Relaxed structures from a DFT study of a neutral S atom on C's site in H-covered 4H-SiC(0001)

They can include metastable forms and reference structures, such as a clean host or a free molecule. Learned potentials proposed many of the starting structures, and made any amorphous part.

A slab (C59H24SSi60), relaxed in r2SCAN+rVV10 with the first 36 atoms held:
144
Lattice="10.6518 0 0 -5.3259 9.2247 0 0 0 25" pbc="T T F"
H 3.551 0 6
H 8.877 0 6
H 0.888 1.538 6
H 6.213 1.538 6
H -1.775 3.075 6
H 3.551 3.075 6
H 0.888 4.612 6
H 6.213 4.612 6
H -1.775 6.15 6
H 3.551 6.15 6
H -4.438 7.687 6
H 0.888 7.687 6
C 3.551 0 7.08
C 8.877 0 7.08
C 0.888 1.538 7.08
C 6.213 1.538 7.08
C -1.775 3.075 7.08
C 3.551 3.075 7.08
C 0.888 4.612 7.08
C 6.213 4.612 7.08
C -1.775 6.15 7.08
C 3.551 6.15 7.08
C -4.438 7.687 7.08
C 0.888 7.687 7.08
Si 1.775 0 7.707
Si 7.101 0 7.707
Si -0.888 1.538 7.707
Si 4.438 1.538 7.707
Si 1.775 3.075 7.707
Si 7.101 3.075 7.707
Si -0.888 4.612 7.707
Si 4.438 4.612 7.707
Si -3.551 6.15 7.707
Si 1.775 6.15 7.707
Si -0.888 7.687 7.707
Si 4.438 7.687 7.707
C 4.442 1.536 9.604
C 9.753 1.543 9.586
C 1.786 3.093 9.592
C 7.1 3.076 9.604
C -0.89 4.615 9.604
C 4.442 4.607 9.594
C 7.102 6.144 9.593
C 1.769 6.151 9.594
C -0.886 7.687 9.604
C 4.436 7.684 9.605
C -3.54 9.217 9.586
C 1.77 9.223 9.593
Si 0.89 1.541 10.007
Si 6.224 1.535 10.244
Si 3.568 3.076 10.237
Si 8.867 3.086 10.238
Si 0.88 4.628 10.237
Si 6.21 4.617 10.248
Si 3.54 6.131 10.235
Si -1.782 6.158 10.244
Si 0.893 7.687 10.248
Si 6.218 7.673 10.235
Si -1.761 9.221 10.238
Si 3.536 9.222 10.235
C 8.808 0.026 12.083
C 6.21 1.541 12.133
C 3.576 3.078 12.128
C 8.841 3.099 12.13
C 0.878 4.636 12.128
C 6.196 4.627 12.135
C -1.771 6.149 12.133
C 3.514 6.087 12.091
C -4.381 7.641 12.083
C 0.91 7.679 12.135
C -1.737 9.206 12.13
S 0.848 1.468 12.16
Si 2.905 1.529 12.845
Si 7.98 1.537 12.761
Si 5.353 3.09 12.769
Si -0.128 3.28 12.845
Si 2.654 4.598 12.76
Si 7.95 4.641 12.77
Si 0 6.181 12.769
Si 5.26 6.201 12.794
Si -2.659 7.679 12.761
Si 2.741 7.655 12.794
Si 0.044 9.205 12.77
Si 5.002 8.664 12.964
C 2.68 1.528 14.684
C 7.988 1.526 14.664
C -0.016 3.085 14.684
C 5.325 3.065 14.667
C 2.655 4.599 14.661
C 7.979 4.606 14.668
C -0.008 6.144 14.667
C 5.324 6.122 14.692
C -2.672 7.68 14.665
C 2.64 7.672 14.692
C 0 9.213 14.668
C 5.307 9.191 14.721
Si 0.878 1.521 15.281
Si 6.211 1.526 15.294
Si 3.557 3.081 15.309
Si 8.852 3.067 15.308
Si 0.89 4.621 15.309
Si 6.209 4.598 15.312
Si -1.784 6.142 15.294
Si 3.546 6.143 15.304
Si 0.877 7.676 15.312
Si 6.209 7.655 15.335
Si -1.77 9.199 15.308
Si 3.525 9.205 15.335
C 0.884 1.531 17.167
C 6.207 1.526 17.183
C 3.547 3.068 17.189
C 8.868 3.064 17.189
C 0.883 4.606 17.189
C 6.211 4.594 17.204
C -1.782 6.138 17.183
C 3.543 6.136 17.195
C 0.873 7.676 17.204
C 6.214 7.669 17.217
C -1.78 9.212 17.189
C 3.535 9.216 17.217
Si 4.434 1.527 17.802
Si 9.763 1.53 17.806
Si 1.77 3.065 17.799
Si 7.095 3.057 17.815
Si -0.894 4.604 17.802
Si 4.434 4.603 17.815
Si 1.769 6.141 17.815
Si 7.102 6.129 17.823
Si -0.9 7.673 17.815
Si 4.43 7.672 17.821
Si -3.556 9.22 17.806
Si 1.757 9.215 17.823
H 1.769 0.03 19.296
H 7.061 0.001 19.314
H -0.859 1.547 19.296
H 4.435 1.529 19.294
H 7.104 3.035 19.307
H 1.765 3.058 19.29
H -0.893 4.605 19.294
H 4.428 4.597 19.307
H -3.53 6.116 19.314
H 1.767 6.133 19.307
H -0.923 7.67 19.307
H 4.425 7.664 19.312
